Relaxed point defects in SnGe4O10 (P-1)

Each is one defect in a periodic cell, named by the atoms that it adds and removes. Nearby atoms may have rearranged, and its site needn't be the most stable one. Unless it was free, the lattice is the bulk crystal's, which may come from another functional.

O in place of one Ge atom (Ge31O81Sn8, charge -4), loosely relaxed in r2SCAN:
120
Lattice="-8.9479 -5.3159 0.0472 -9.0121 5.3765 -0.0073 0.0696 -2.6608 -12.2757" pbc="T T T"
Ge -4.421 -2.677 -12.249
Ge -13.419 -2.61 -12.233
O -5.319 -4.084 -11.679
O -14.261 -4.185 -11.583
O -9.995 -3.983 -11.578
O -9.845 1.253 -11.62
O -10.226 -6.789 -11.48
O -10.208 -1.396 -11.474
O -5.761 -1.448 -11.49
O -14.607 -1.586 -11.376
O -7.872 -5.268 -11.112
O -12.413 -2.699 -10.591
O -3.517 -2.688 -10.576
O -17.006 -2.585 -10.571
O -8.061 -2.593 -10.587
O -11.91 -5.399 -10.519
O -11.934 -0.035 -10.55
O -7.437 -0.02 -10.544
O -6.927 -5.306 -9.966
Sn -4.612 -4.403 -9.903
Ge -15.529 -1.68 -9.851
Sn -13.391 -4.263 -9.769
Sn -8.958 -4.258 -9.813
Ge -11.155 -1.571 -9.801
Ge -6.688 -1.599 -9.819
Ge -2.202 -1.634 -9.837
Sn -8.947 1.109 -9.813
O -14.906 -3.189 -8.962
O -10.388 -3.094 -8.985
O -5.906 -3.087 -8.983
O -5.337 -0.558 -8.984
O -9.827 -0.514 -8.975
O -10.416 2.253 -9.018
O -9.814 -5.89 -8.946
O -14.124 -0.709 -8.921
O -7.608 -1.656 -8.088
O -3.106 -1.682 -8.099
O -16.559 -1.682 -8.041
O -12.013 -1.663 -8.039
O -12.582 1.017 -8.042
O -8.087 0.991 -7.979
O -12.522 -4.348 -7.948
O -8.13 -4.301 -7.932
Ge -8.885 -5.902 -7.325
Ge -11.18 -3.169 -7.287
Ge -6.738 -3.171 -7.315
Ge -4.451 -0.557 -7.333
Ge -13.372 -0.503 -7.302
Ge -8.952 -0.519 -7.317
Ge -11.272 2.178 -7.349
Ge -6.751 2.18 -7.304
O -10.299 -4.71 -6.579
O -5.828 -4.738 -6.643
O -14.281 -2.025 -6.572
O -9.809 -2.027 -6.576
O -5.336 -2.04 -6.602
O -10.356 0.637 -6.618
O -5.843 0.623 -6.625
O -9.852 3.311 -6.62
O -8.079 -0.572 -5.66
O -3.569 -0.593 -5.68
O -12.085 2.117 -5.67
O -8.03 -5.933 -5.647
O -12.033 -3.23 -5.614
O -7.548 -3.248 -5.632
O -12.555 -0.559 -5.638
O -7.585 2.09 -5.636
Ge -8.976 3.279 -4.959
Ge -11.121 -4.774 -4.905
Ge -6.631 -4.797 -4.944
Ge -13.437 -2.066 -4.915
Ge -8.959 -2.076 -4.918
Ge -4.468 -2.075 -4.93
Ge -6.669 0.525 -4.941
Ge -11.197 0.595 -4.925
O -5.282 -3.638 -4.321
O -5.349 1.738 -4.294
O -9.859 1.769 -4.282
O -9.816 -3.586 -4.221
O -1.298 -0.956 -4.195
O -14.771 -0.927 -4.157
O -5.775 -0.926 -4.18
O -10.305 -0.894 -4.148
O -7.449 -4.863 -3.27
O -12.539 -2.067 -3.275
O -3.519 -2.107 -3.316
O -8.074 -2.035 -3.33
O -12.045 0.528 -3.253
O -7.468 0.513 -3.258
O -3.018 0.466 -3.28
O -8.088 3.28 -3.303
Ge -2.218 -1.042 -2.469
Sn -8.954 1.647 -2.476
Sn -4.47 1.636 -2.473
Sn -8.855 -3.623 -2.387
Ge -15.703 -0.973 -2.42
Ge -11.252 -0.969 -2.434
Sn -13.541 1.741 -2.416
Ge -6.748 -1.032 -2.339
O -6.013 -2.548 -1.848
O -10.453 -2.514 -1.697
O -0.933 0.024 -1.713
O -10.447 2.808 -1.721
O -5.983 2.774 -1.745
O -14.349 0.042 -1.65
O -5.378 0.067 -1.645
O -10.027 0.166 -1.631
O -7.852 -1 -0.933
O -12.215 -1.16 -0.781
O -3.145 -1.172 -0.793
O -7.674 4.162 -0.788
O -7.987 -3.976 -0.709
O -12.532 1.515 -0.667
O -3.58 1.506 -0.661
O -8.117 1.598 -0.646
Ge -8.932 -5.279 0.004
Ge -11.212 -2.616 0.022
Ge -8.979 0.025 -0.021
Ge -11.239 2.714 -0.004
Ge -6.747 2.69 -0.01

O in place of one Ge atom (Ge31O81Sn8, charge -1, atomic moments summing to 0.9 μB), loosely relaxed in r2SCAN:
120
Lattice="-8.9479 -5.3159 0.0472 -9.0121 5.3765 -0.0073 0.0696 -2.6608 -12.2757" pbc="T T T"
Ge -4.442 -2.633 -12.258
Ge -11.179 -5.253 -12.21
Ge -13.443 -2.614 -12.226
O -9.827 1.197 -11.814
O -9.843 -4.065 -11.571
O -5.322 -4.136 -11.606
O -14.288 -4.107 -11.542
O -5.752 -1.454 -11.497
O -10.227 -1.398 -11.507
O -14.678 -1.399 -11.441
O -10.24 -6.602 -11.318
O -3.526 -2.658 -10.618
O -12.476 -2.599 -10.594
O -8.026 -2.625 -10.596
O -11.929 0.003 -10.572
O -7.466 -0.036 -10.586
O -11.977 -5.326 -10.483
O -7.364 -5.326 -10.496
O -16.951 -2.543 -10.514
Sn -8.92 -4.265 -9.784
Sn -4.456 -4.266 -9.79
Ge -6.691 -1.556 -9.808
Ge -2.239 -1.555 -9.776
Ge -15.691 -1.548 -9.779
Ge -11.141 -1.53 -9.79
Sn -8.871 1.231 -9.829
Sn -13.425 -4.173 -9.718
O -10.46 2.271 -9.051
O -10.379 -3.056 -8.99
O -5.92 -3.083 -9.008
O -14.326 -0.506 -8.951
O -5.357 -0.51 -8.971
O -9.81 -0.441 -9.019
O -9.842 -5.83 -8.892
O -14.863 -3.036 -8.924
O -7.619 -1.666 -8.099
O -3.142 -1.693 -8.091
O -12.081 -1.642 -8.08
O -8.043 -4.344 -7.959
O -16.577 -1.611 -8.005
O -12.559 1.006 -7.991
O -8.053 1.006 -7.981
O -12.499 -4.335 -7.928
Ge -8.908 -5.862 -7.275
Ge -6.729 -3.164 -7.303
Ge -11.184 -3.133 -7.279
Ge -13.44 -0.505 -7.307
Ge -8.937 -0.505 -7.334
Ge -4.461 -0.52 -7.317
Ge -11.237 2.189 -7.326
Ge -6.747 2.202 -7.305
O -5.818 -4.716 -6.594
O -14.295 -2.001 -6.553
O -9.814 -2.006 -6.573
O -5.345 -2.026 -6.602
O -10.327 0.649 -6.622
O -5.83 0.641 -6.615
O -9.868 3.33 -6.599
O -10.267 -4.677 -6.549
O -8.059 -0.586 -5.659
O -3.56 -0.601 -5.659
O -12.087 2.1 -5.655
O -8.05 -5.933 -5.606
O -7.571 -3.261 -5.625
O -12.016 -3.229 -5.595
O -12.546 -0.568 -5.649
O -7.583 2.089 -5.643
Ge -4.465 -2.104 -4.961
Ge -8.971 3.243 -4.951
Ge -11.103 -4.772 -4.887
Ge -6.669 -4.821 -4.915
Ge -13.423 -2.062 -4.9
Ge -8.928 -2.091 -4.898
Ge -11.168 0.55 -4.944
Ge -6.672 0.538 -4.949
O -5.354 -3.615 -4.29
O -9.858 1.738 -4.279
O -5.331 1.724 -4.296
O -9.787 -3.609 -4.156
O -5.773 -0.942 -4.163
O -1.291 -0.974 -4.131
O -14.754 -0.916 -4.122
O -10.264 -0.934 -4.142
O -12.504 -2.082 -3.266
O -8.028 -2.075 -3.259
O -3.6 -2.148 -3.31
O -8.073 3.231 -3.326
O -7.453 -4.891 -3.201
O -2.96 0.44 -3.226
O -11.974 0.484 -3.239
O -7.462 0.487 -3.244
Ge -2.31 -1.152 -2.499
Sn -13.507 1.602 -2.497
Sn -8.95 1.64 -2.468
Sn -4.433 1.611 -2.485
Ge -15.701 -1.052 -2.392
Ge -11.192 -1.036 -2.435
Ge -6.698 -1.032 -2.443
Sn -8.841 -3.684 -2.31
O -10.538 2.706 -1.757
O -10.448 -2.588 -1.654
O -5.895 -2.545 -1.706
O -5.354 0.015 -1.654
O -5.888 2.72 -1.743
O -0.874 -0.191 -1.607
O -14.361 0.029 -1.62
O -9.873 0.029 -1.641
O -7.617 4.077 -0.859
O -3.181 -1.195 -0.787
O -7.621 -1.104 -0.759
O -12.154 -1.132 -0.747
O -12.603 1.502 -0.682
O -8.065 1.501 -0.672
O -3.554 1.48 -0.658
O -7.99 -3.761 -0.596
O -0.648 -0.242 -0.17
Ge -6.736 -2.672 0.012
Ge -8.952 0.033 0.01
Ge -11.334 2.642 -0.05
Ge -6.744 2.724 -0.038

O in place of one Ge atom (Ge31O81Sn8, charge -3, atomic moments summing to 0.9 μB), loosely relaxed in r2SCAN:
120
Lattice="-8.9479 -5.3159 0.0472 -9.0121 5.3765 -0.0073 0.0696 -2.6608 -12.2757" pbc="T T T"
Ge -4.428 -2.69 -12.25
Ge -13.419 -2.61 -12.23
O -14.264 -4.187 -11.58
O -5.299 -4.096 -11.622
O -9.996 -3.984 -11.558
O -9.846 1.247 -11.618
O -10.217 -6.796 -11.491
O -5.755 -1.456 -11.487
O -10.199 -1.401 -11.473
O -14.603 -1.598 -11.353
O -8.083 -5.507 -11.161
O -12.407 -2.702 -10.594
O -8.024 -2.651 -10.614
O -3.485 -2.658 -10.583
O -16.982 -2.622 -10.577
O -11.922 -0.034 -10.552
O -11.893 -5.394 -10.517
O -7.451 -0.052 -10.547
O -7.097 -5.357 -10.195
Sn -4.499 -4.32 -9.87
Sn -13.384 -4.27 -9.774
Sn -8.995 -4.194 -9.792
Ge -15.512 -1.704 -9.831
Ge -11.169 -1.562 -9.803
Ge -6.678 -1.607 -9.82
Ge -2.177 -1.619 -9.834
Sn -8.946 1.095 -9.811
O -9.786 -5.867 -8.966
O -10.401 -3.06 -8.957
O -5.917 -3.109 -8.994
O -5.335 -0.562 -8.981
O -9.841 -0.514 -8.965
O -10.404 2.263 -9.016
O -14.868 -3.174 -8.935
O -14.25 -0.578 -8.93
O -16.556 -1.684 -8.066
O -12.078 -1.659 -8.066
O -7.621 -1.676 -8.101
O -3.093 -1.678 -8.101
O -12.511 -4.352 -7.952
O -8.067 -4.341 -7.98
O -12.563 1.017 -8.029
O -8.073 0.983 -7.984
Ge -8.875 -5.894 -7.323
Ge -6.723 -3.162 -7.308
Ge -11.208 -3.147 -7.272
Ge -13.411 -0.494 -7.311
Ge -8.952 -0.515 -7.313
Ge -4.447 -0.549 -7.33
Ge -11.25 2.191 -7.337
Ge -6.749 2.174 -7.296
O -10.282 -4.69 -6.588
O -5.816 -4.718 -6.622
O -14.298 -2.007 -6.568
O -9.829 -2.011 -6.572
O -5.328 -2.034 -6.603
O -5.837 0.627 -6.619
O -10.343 0.651 -6.612
O -9.843 3.327 -6.623
O -8.016 -5.931 -5.652
O -12.557 -0.559 -5.652
O -8.074 -0.58 -5.664
O -3.557 -0.595 -5.682
O -12.085 2.122 -5.669
O -7.565 -3.252 -5.645
O -12.044 -3.23 -5.61
O -7.59 2.085 -5.638
Ge -8.968 3.282 -4.958
Ge -11.116 -4.774 -4.91
Ge -6.634 -4.783 -4.931
Ge -13.441 -2.053 -4.908
Ge -8.962 -2.07 -4.913
Ge -4.465 -2.069 -4.921
Ge -6.666 0.522 -4.935
Ge -11.2 0.596 -4.927
O -5.293 -3.624 -4.312
O -9.862 1.778 -4.284
O -5.357 1.75 -4.291
O -9.82 -3.582 -4.219
O -5.768 -0.919 -4.179
O -1.285 -0.947 -4.192
O -14.766 -0.909 -4.147
O -10.306 -0.891 -4.148
O -7.452 -4.856 -3.253
O -12.538 -2.066 -3.269
O -3.512 -2.103 -3.313
O -8.071 -2.043 -3.324
O -12.049 0.53 -3.252
O -7.467 0.497 -3.251
O -3.005 0.472 -3.276
O -8.077 3.282 -3.307
Ge -2.214 -1.039 -2.469
Sn -8.949 1.65 -2.483
Sn -4.475 1.629 -2.476
Sn -8.86 -3.623 -2.383
Ge -15.695 -0.975 -2.418
Ge -11.252 -0.968 -2.437
Sn -13.538 1.746 -2.416
Ge -6.751 -1.043 -2.326
O -5.995 -2.543 -1.834
O -10.44 -2.509 -1.684
O -0.915 0.028 -1.706
O -10.439 2.812 -1.72
O -5.977 2.778 -1.738
O -14.355 0.052 -1.637
O -5.386 0.064 -1.632
O -10.019 0.161 -1.637
O -7.846 -1.033 -0.9
O -12.206 -1.155 -0.776
O -3.14 -1.168 -0.792
O -7.677 4.159 -0.789
O -7.955 -3.974 -0.692
O -12.533 1.518 -0.662
O -3.585 1.498 -0.66
O -8.106 1.582 -0.654
Ge -8.929 -5.303 0.005
Ge -11.224 -2.622 0.019
Ge -8.987 0.024 -0.037
Ge -11.238 2.711 -0.012
Ge -6.744 2.681 -0.009

O in place of one Ge atom (Ge31O81Sn8, charge +1, atomic moments summing to 0.8 μB), loosely relaxed in r2SCAN:
120
Lattice="-8.9479 -5.3159 0.0472 -9.0121 5.3765 -0.0073 0.0696 -2.6608 -12.2757" pbc="T T T"
Ge -4.421 -2.649 -12.26
Ge -11.117 -5.334 -12.206
Ge -13.437 -2.587 -12.214
Ge -8.908 -2.634 -12.244
O -5.319 -4.151 -11.599
O -14.319 -4.104 -11.563
O -9.81 -4.133 -11.571
O -9.833 1.217 -11.623
O -10.201 -6.812 -11.451
O -10.239 -1.465 -11.495
O -5.75 -1.47 -11.494
O -14.746 -1.43 -11.479
O -3.524 -2.662 -10.614
O -16.997 -2.612 -10.595
O -12.52 -2.616 -10.58
O -8.019 -2.639 -10.592
O -11.929 -0.034 -10.559
O -7.45 -0.048 -10.561
O -11.908 -5.377 -10.508
O -7.422 -5.386 -10.522
Sn -4.423 -4.28 -9.798
Sn -13.42 -4.23 -9.761
Sn -8.915 -4.242 -9.755
Ge -15.678 -1.553 -9.777
Ge -11.166 -1.568 -9.791
Ge -6.682 -1.582 -9.804
Ge -2.194 -1.597 -9.812
Sn -8.949 1.095 -9.802
O -14.914 -3.079 -8.988
O -10.416 -3.1 -9.001
O -5.907 -3.118 -9.028
O -14.326 -0.518 -8.979
O -9.832 -0.526 -8.974
O -5.352 -0.54 -8.983
O -10.438 2.261 -9.041
O -9.798 -5.87 -8.948
O -12.111 -1.671 -8.097
O -7.597 -1.696 -8.093
O -3.129 -1.687 -8.11
O -16.598 -1.64 -8.07
O -12.55 0.998 -7.995
O -8.078 0.983 -7.984
O -12.548 -4.34 -7.946
O -8.043 -4.342 -7.917
Ge -11.238 2.211 -7.354
Ge -8.934 -5.874 -7.288
Ge -11.216 -3.163 -7.289
Ge -6.672 -3.184 -7.335
Ge -8.938 -0.556 -7.306
Ge -13.425 -0.528 -7.331
Ge -4.473 -0.54 -7.333
Ge -6.76 2.186 -7.329
O -5.762 -4.751 -6.614
O -10.331 -4.727 -6.609
O -14.297 -2.01 -6.569
O -9.851 -2.018 -6.649
O -5.358 -2.035 -6.581
O -5.849 0.638 -6.616
O -10.348 0.669 -6.616
O -9.856 3.322 -6.61
O -3.598 -0.592 -5.673
O -8.018 -0.505 -5.697
O -12.117 2.167 -5.678
O -8.033 -5.922 -5.631
O -7.48 -3.299 -5.603
O -12.039 -3.232 -5.609
O -12.525 -0.563 -5.646
O -7.575 2.128 -5.642
Ge -11.259 0.692 -5.005
Ge -8.967 3.265 -4.954
Ge -6.597 -4.885 -4.935
Ge -11.154 -4.807 -4.923
Ge -13.399 -2.076 -4.921
Ge -4.482 -2.053 -4.914
Ge -6.668 0.577 -4.926
O -9.3 -1.711 -4.759
O -9.821 -3.718 -4.269
O -5.334 -3.605 -4.277
O -9.86 1.733 -4.285
O -5.337 1.752 -4.276
O -10.203 -0.971 -4.224
O -1.31 -0.991 -4.173
O -14.725 -0.94 -4.124
O -5.775 -0.914 -4.134
O -3.549 -2.121 -3.286
O -3.017 0.442 -3.254
O -11.914 0.456 -3.259
O -8.087 3.266 -3.298
O -7.408 -4.87 -3.228
O -12.487 -2.064 -3.25
O -8.027 -2.035 -3.183
O -7.473 0.517 -3.232
Sn -8.914 -3.672 -2.507
Sn -4.46 1.63 -2.466
Sn -13.466 1.661 -2.459
Sn -8.968 1.653 -2.463
Ge -15.699 -1.009 -2.417
Ge -6.71 -1.01 -2.429
Ge -2.221 -1.044 -2.447
Ge -11.306 -1.013 -2.258
O -10.452 -2.554 -1.664
O -5.941 -2.565 -1.682
O -9.884 0.023 -1.651
O -0.883 0.026 -1.677
O -10.473 2.783 -1.715
O -5.974 2.771 -1.717
O -14.336 0.041 -1.632
O -5.379 0.033 -1.635
O -3.157 -1.167 -0.765
O -7.676 4.196 -0.786
O -8.054 -3.808 -0.653
O -12.174 -1.143 -0.66
O -7.638 -1.122 -0.722
O -12.554 1.524 -0.661
O -8.087 1.524 -0.656
O -3.581 1.508 -0.654
Ge -8.94 -5.31 0.023
Ge -6.737 -2.646 0.026
Ge -11.231 2.712 0.007
Ge -6.749 2.691 0.002

O in place of one Sn atom (Ge32O81Sn7, charge -2), loosely relaxed in r2SCAN:
120
Lattice="-8.9479 -5.3159 0.0472 -9.0121 5.3765 -0.0073 0.0696 -2.6608 -12.2757" pbc="T T T"
O -5.33 -4.151 -11.587
O -14.288 -4.123 -11.584
O -9.777 -4.145 -11.601
O -9.84 1.219 -11.626
O -10.2 -6.788 -11.464
O -10.239 -1.465 -11.489
O -5.74 -1.476 -11.499
O -14.67 -1.436 -11.425
O -12.484 -2.652 -10.601
O -3.531 -2.663 -10.602
O -17 -2.616 -10.609
O -8.025 -2.634 -10.589
O -7.433 -0.05 -10.568
O -11.899 -5.376 -10.532
O -7.39 -5.379 -10.493
O -11.941 -0.039 -10.545
Sn -13.415 -4.25 -9.772
Sn -8.912 -4.258 -9.769
Sn -4.448 -4.286 -9.785
Ge -15.679 -1.582 -9.792
Ge -11.166 -1.573 -9.792
Ge -6.679 -1.59 -9.801
Ge -2.186 -1.602 -9.826
Sn -8.948 1.105 -9.83
O -9.797 -5.883 -8.959
O -14.905 -3.101 -8.992
O -10.418 -3.113 -9.015
O -5.925 -3.117 -8.999
O -5.346 -0.555 -8.983
O -9.825 -0.53 -8.986
O -10.449 2.244 -9.039
O -14.342 -0.52 -8.948
O -16.603 -1.665 -8.08
O -12.113 -1.672 -8.104
O -7.609 -1.686 -8.084
O -3.124 -1.696 -8.11
O -12.547 -4.358 -7.965
O -12.569 0.998 -7.984
O -8.076 0.97 -8.002
O -8.045 -4.359 -7.95
Ge -8.93 -5.876 -7.287
Ge -11.229 -3.167 -7.3
Ge -6.716 -3.174 -7.27
Ge -4.462 -0.551 -7.314
Ge -13.459 -0.51 -7.302
Ge -8.949 -0.54 -7.308
Ge -11.241 2.195 -7.326
Ge -6.765 2.166 -7.325
O -10.336 -4.731 -6.629
O -5.825 -4.721 -6.572
O -14.326 -2.023 -6.597
O -9.849 -2.036 -6.621
O -5.334 -2.045 -6.579
O -10.332 0.637 -6.631
O -5.866 0.603 -6.624
O -9.859 3.305 -6.626
O -12.097 -3.247 -5.653
O -12.552 -0.58 -5.668
O -3.59 -0.597 -5.661
O -12.072 2.105 -5.654
O -7.609 2.066 -5.657
O -8.045 -5.95 -5.647
O -7.558 -3.25 -5.598
O -8.104 -0.644 -5.624
Ge -11.174 0.557 -4.958
Ge -11.092 -4.753 -4.879
Ge -6.675 -4.808 -4.861
Ge -9.046 -2.222 -4.932
Ge -13.45 -2.085 -4.931
Ge -4.43 -2.085 -4.908
Ge -6.716 0.513 -4.944
Ge -8.995 3.28 -4.943
O -9.865 -3.619 -4.279
O -5.295 -3.601 -4.271
O -9.853 1.738 -4.289
O -5.376 1.703 -4.293
O -14.738 -0.956 -4.169
O -1.329 -0.993 -4.195
O -10.286 -0.928 -4.159
O -5.851 -0.986 -4.126
O -12.542 -2.057 -3.281
O -3.549 -2.078 -3.257
O -3.038 0.452 -3.274
O -8.087 3.252 -3.31
O -7.395 -4.839 -3.214
O -11.972 0.519 -3.242
O -7.499 0.48 -3.221
O -8.183 -2.065 -3.14
Ge -11.213 -1 -2.474
Sn -13.468 1.68 -2.454
Sn -8.982 1.662 -2.469
Sn -4.459 1.653 -2.491
Ge -6.694 -0.988 -2.375
Ge -2.161 -0.984 -2.438
Ge -15.737 -0.941 -2.443
O -8.801 -2.829 -2.15
O -10.463 -2.549 -1.775
O -5.933 -2.532 -1.679
O -0.927 0.023 -1.664
O -10.497 2.762 -1.713
O -5.976 2.788 -1.742
O -9.857 0.031 -1.646
O -14.33 0.054 -1.615
O -5.366 0.061 -1.633
O -12.116 -1.148 -0.754
O -7.676 4.169 -0.801
O -3.191 -1.18 -0.747
O -7.592 -1.084 -0.697
O -8.079 1.532 -0.658
O -3.571 1.519 -0.671
O -7.911 -3.894 -0.579
O -12.555 1.539 -0.645
Ge -8.952 -5.277 -0.103
Ge -11.166 -2.656 0.017
Ge -6.739 -2.691 0.027
Ge -13.459 0.047 0.028
Ge -8.972 0.035 0.016
Ge -4.472 0.004 0.011
Ge -11.234 2.728 0.007
Ge -6.741 2.698 -0.028

O in place of one Sn atom (Ge32O81Sn7, charge -4), loosely relaxed in r2SCAN:
120
Lattice="-8.9479 -5.3159 0.0472 -9.0121 5.3765 -0.0073 0.0696 -2.6608 -12.2757" pbc="T T T"
Ge -6.633 -5.288 -12.246
Ge -13.402 -2.612 -12.244
O -14.331 -4.105 -11.556
O -9.802 -4.141 -11.581
O -5.328 -4.132 -11.554
O -9.859 1.189 -11.601
O -10.247 -6.815 -11.468
O -10.254 -1.473 -11.481
O -5.772 -1.471 -11.49
O -14.688 -1.422 -11.431
O -3.553 -2.652 -10.605
O -17.017 -2.609 -10.606
O -12.516 -2.619 -10.565
O -8.037 -2.627 -10.582
O -7.453 -0.041 -10.56
O -11.907 -5.367 -10.542
O -7.377 -5.36 -10.481
O -11.942 -0.032 -10.536
Sn -8.924 -4.258 -9.772
Sn -4.432 -4.27 -9.765
Sn -13.408 -4.246 -9.764
Ge -15.68 -1.571 -9.794
Ge -11.167 -1.569 -9.782
Ge -6.689 -1.58 -9.798
Ge -2.202 -1.598 -9.837
Sn -8.95 1.111 -9.805
O -9.806 -5.885 -8.964
O -14.908 -3.094 -8.997
O -10.408 -3.098 -8.999
O -5.92 -3.109 -9.001
O -14.326 -0.519 -8.953
O -9.827 -0.525 -8.972
O -5.343 -0.547 -8.983
O -10.459 2.245 -9.039
O -16.602 -1.656 -8.087
O -12.093 -1.655 -8.081
O -7.607 -1.678 -8.093
O -3.123 -1.692 -8.116
O -8.034 -4.362 -7.97
O -12.522 -4.339 -7.963
O -12.56 1.006 -7.974
O -8.075 0.984 -7.994
Ge -8.929 -5.865 -7.292
Ge -6.711 -3.165 -7.278
Ge -11.189 -3.14 -7.269
Ge -13.452 -0.507 -7.297
Ge -8.948 -0.537 -7.283
Ge -4.444 -0.531 -7.311
Ge -11.236 2.199 -7.31
Ge -6.757 2.177 -7.325
O -10.31 -4.715 -6.62
O -5.807 -4.722 -6.59
O -14.314 -2.019 -6.602
O -9.815 -2.029 -6.571
O -5.317 -2.033 -6.592
O -10.338 0.641 -6.617
O -5.842 0.629 -6.636
O -9.856 3.308 -6.631
O -8.039 -5.954 -5.663
O -12.551 -0.573 -5.662
O -8.069 -0.586 -5.659
O -3.536 -0.592 -5.684
O -7.6 2.093 -5.662
O -7.553 -3.272 -5.644
O -12.079 -3.235 -5.642
O -12.074 2.109 -5.643
Ge -6.672 -4.788 -4.879
Ge -11.05 -4.72 -4.854
Ge -13.439 -2.077 -4.919
Ge -4.419 -2.052 -4.908
Ge -11.179 0.546 -4.926
Ge -6.699 0.524 -4.949
Ge -8.986 3.281 -4.942
Ge -8.956 -2.177 -4.803
O -5.297 -3.578 -4.277
O -9.855 1.74 -4.289
O -5.369 1.725 -4.312
O -9.831 -3.605 -4.233
O -1.322 -0.995 -4.197
O -14.73 -0.947 -4.182
O -5.722 -0.897 -4.156
O -10.306 -0.925 -4.147
O -7.991 -1.949 -3.367
O -7.41 -4.876 -3.256
O -12.577 -2.066 -3.272
O -3.523 -2.104 -3.259
O -3.045 0.43 -3.277
O -8.098 3.247 -3.305
O -11.975 0.488 -3.208
O -7.43 0.556 -3.219
Ge -6.772 -1.086 -2.465
Ge -15.74 -0.949 -2.461
Sn -8.972 1.631 -2.479
Sn -4.484 1.621 -2.499
Sn -13.471 1.658 -2.467
Ge -11.189 -1.089 -2.442
Ge -2.176 -1.012 -2.441
O -8.267 -3.329 -1.732
O -10.585 -2.594 -1.705
O -0.941 -0.016 -1.666
O -10.49 2.739 -1.706
O -5.986 2.797 -1.734
O -5.847 -2.504 -1.627
O -9.86 0.025 -1.632
O -5.414 0.03 -1.647
O -14.382 0.076 -1.602
O -7.697 4.184 -0.796
O -3.193 -1.184 -0.738
O -12.18 -1.082 -0.697
O -7.584 -1.08 -0.684
O -8.099 1.538 -0.646
O -3.66 1.512 -0.647
O -12.584 1.555 -0.634
O -7.986 -3.862 -0.425
Ge -0.089 -0.022 -0.126
Ge -11.204 -2.652 -0.036
Ge -8.975 0.009 0.01
Ge -4.509 -0.002 -0.01
Ge -11.253 2.703 0
Ge -6.76 2.705 -0.025

O in place of one Sn atom (Ge32O81Sn7, charge -1, atomic moments summing to 0.9 μB), loosely relaxed in r2SCAN:
120
Lattice="-8.9479 -5.3159 0.0472 -9.0121 5.3765 -0.0073 0.0696 -2.6608 -12.2757" pbc="T T T"
Ge -4.386 -2.643 -12.253
Ge -11.085 -5.328 -12.223
Ge -6.651 -5.316 -12.232
O -14.273 -4.122 -11.594
O -9.778 -4.142 -11.588
O -5.324 -4.134 -11.582
O -9.843 1.218 -11.621
O -10.238 -1.461 -11.488
O -5.732 -1.466 -11.498
O -10.197 -6.794 -11.449
O -14.7 -1.434 -11.45
O -12.487 -2.653 -10.617
O -3.524 -2.661 -10.595
O -17.001 -2.607 -10.62
O -8.018 -2.634 -10.598
O -11.949 -0.041 -10.551
O -7.432 -0.042 -10.57
O -11.901 -5.378 -10.519
O -7.394 -5.372 -10.495
Sn -4.444 -4.279 -9.772
Sn -13.42 -4.246 -9.769
Sn -8.91 -4.247 -9.755
Ge -15.685 -1.572 -9.783
Ge -11.171 -1.568 -9.791
Ge -6.678 -1.585 -9.799
Ge -2.187 -1.599 -9.804
Sn -8.945 1.111 -9.826
O -9.796 -5.876 -8.951
O -14.912 -3.096 -8.995
O -10.426 -3.108 -9.018
O -5.927 -3.113 -8.997
O -5.348 -0.551 -8.982
O -14.343 -0.518 -8.952
O -9.828 -0.523 -8.991
O -10.445 2.248 -9.032
O -16.605 -1.663 -8.078
O -12.122 -1.673 -8.107
O -7.612 -1.682 -8.086
O -3.124 -1.693 -8.101
O -12.553 -4.357 -7.963
O -12.568 0.999 -7.977
O -8.073 0.976 -8.002
O -8.046 -4.354 -7.939
Ge -8.929 -5.875 -7.282
Ge -11.24 -3.168 -7.304
Ge -6.716 -3.169 -7.269
Ge -13.462 -0.507 -7.3
Ge -8.951 -0.531 -7.321
Ge -4.469 -0.55 -7.314
Ge -11.238 2.196 -7.322
Ge -6.764 2.169 -7.319
O -10.34 -4.726 -6.624
O -5.831 -4.717 -6.569
O -14.329 -2.019 -6.588
O -9.858 -2.032 -6.635
O -5.335 -2.043 -6.574
O -10.331 0.64 -6.632
O -5.867 0.603 -6.616
O -9.856 3.309 -6.62
O -12.098 -3.247 -5.65
O -12.554 -0.579 -5.666
O -3.602 -0.596 -5.655
O -12.07 2.112 -5.651
O -7.609 2.064 -5.651
O -8.044 -5.945 -5.64
O -7.561 -3.238 -5.589
O -8.106 -0.639 -5.631
Ge -9.05 -2.194 -4.97
Ge -11.177 0.565 -4.963
Ge -11.123 -4.773 -4.894
Ge -6.678 -4.806 -4.859
Ge -13.448 -2.083 -4.926
Ge -4.432 -2.096 -4.906
Ge -6.716 0.513 -4.938
Ge -8.993 3.279 -4.94
O -9.872 -3.616 -4.321
O -5.294 -3.609 -4.27
O -9.849 1.738 -4.289
O -5.378 1.704 -4.279
O -1.33 -0.988 -4.191
O -14.738 -0.95 -4.154
O -10.28 -0.925 -4.173
O -5.861 -1 -4.116
O -12.513 -2.062 -3.281
O -3.553 -2.074 -3.254
O -3.028 0.462 -3.268
O -8.084 3.253 -3.306
O -7.393 -4.829 -3.202
O -7.521 0.432 -3.216
O -11.96 0.518 -3.246
O -8.255 -2.125 -3.101
Ge -11.186 -0.995 -2.493
Sn -13.458 1.676 -2.462
Sn -8.978 1.666 -2.47
Sn -4.451 1.665 -2.483
O -8.903 -3.071 -2.362
Ge -6.661 -0.986 -2.356
Ge -2.162 -0.984 -2.437
Ge -15.733 -0.943 -2.445
O -10.33 -2.536 -1.763
O -5.932 -2.539 -1.673
O -0.927 0.042 -1.661
O -10.487 2.774 -1.709
O -5.977 2.791 -1.737
O -14.312 0.044 -1.619
O -9.858 0.042 -1.646
O -5.359 0.073 -1.619
O -12.06 -1.199 -0.79
O -7.669 4.193 -0.796
O -3.186 -1.178 -0.745
O -7.621 -1.112 -0.722
O -8.073 1.529 -0.661
O -3.543 1.517 -0.675
O -7.962 -3.833 -0.566
O -12.545 1.524 -0.65
Ge -8.971 -5.294 -0.088
Ge -8.98 0.042 0.02
Ge -13.466 0.052 0.027
Ge -11.235 2.726 0.006
Ge -6.741 2.701 -0.025
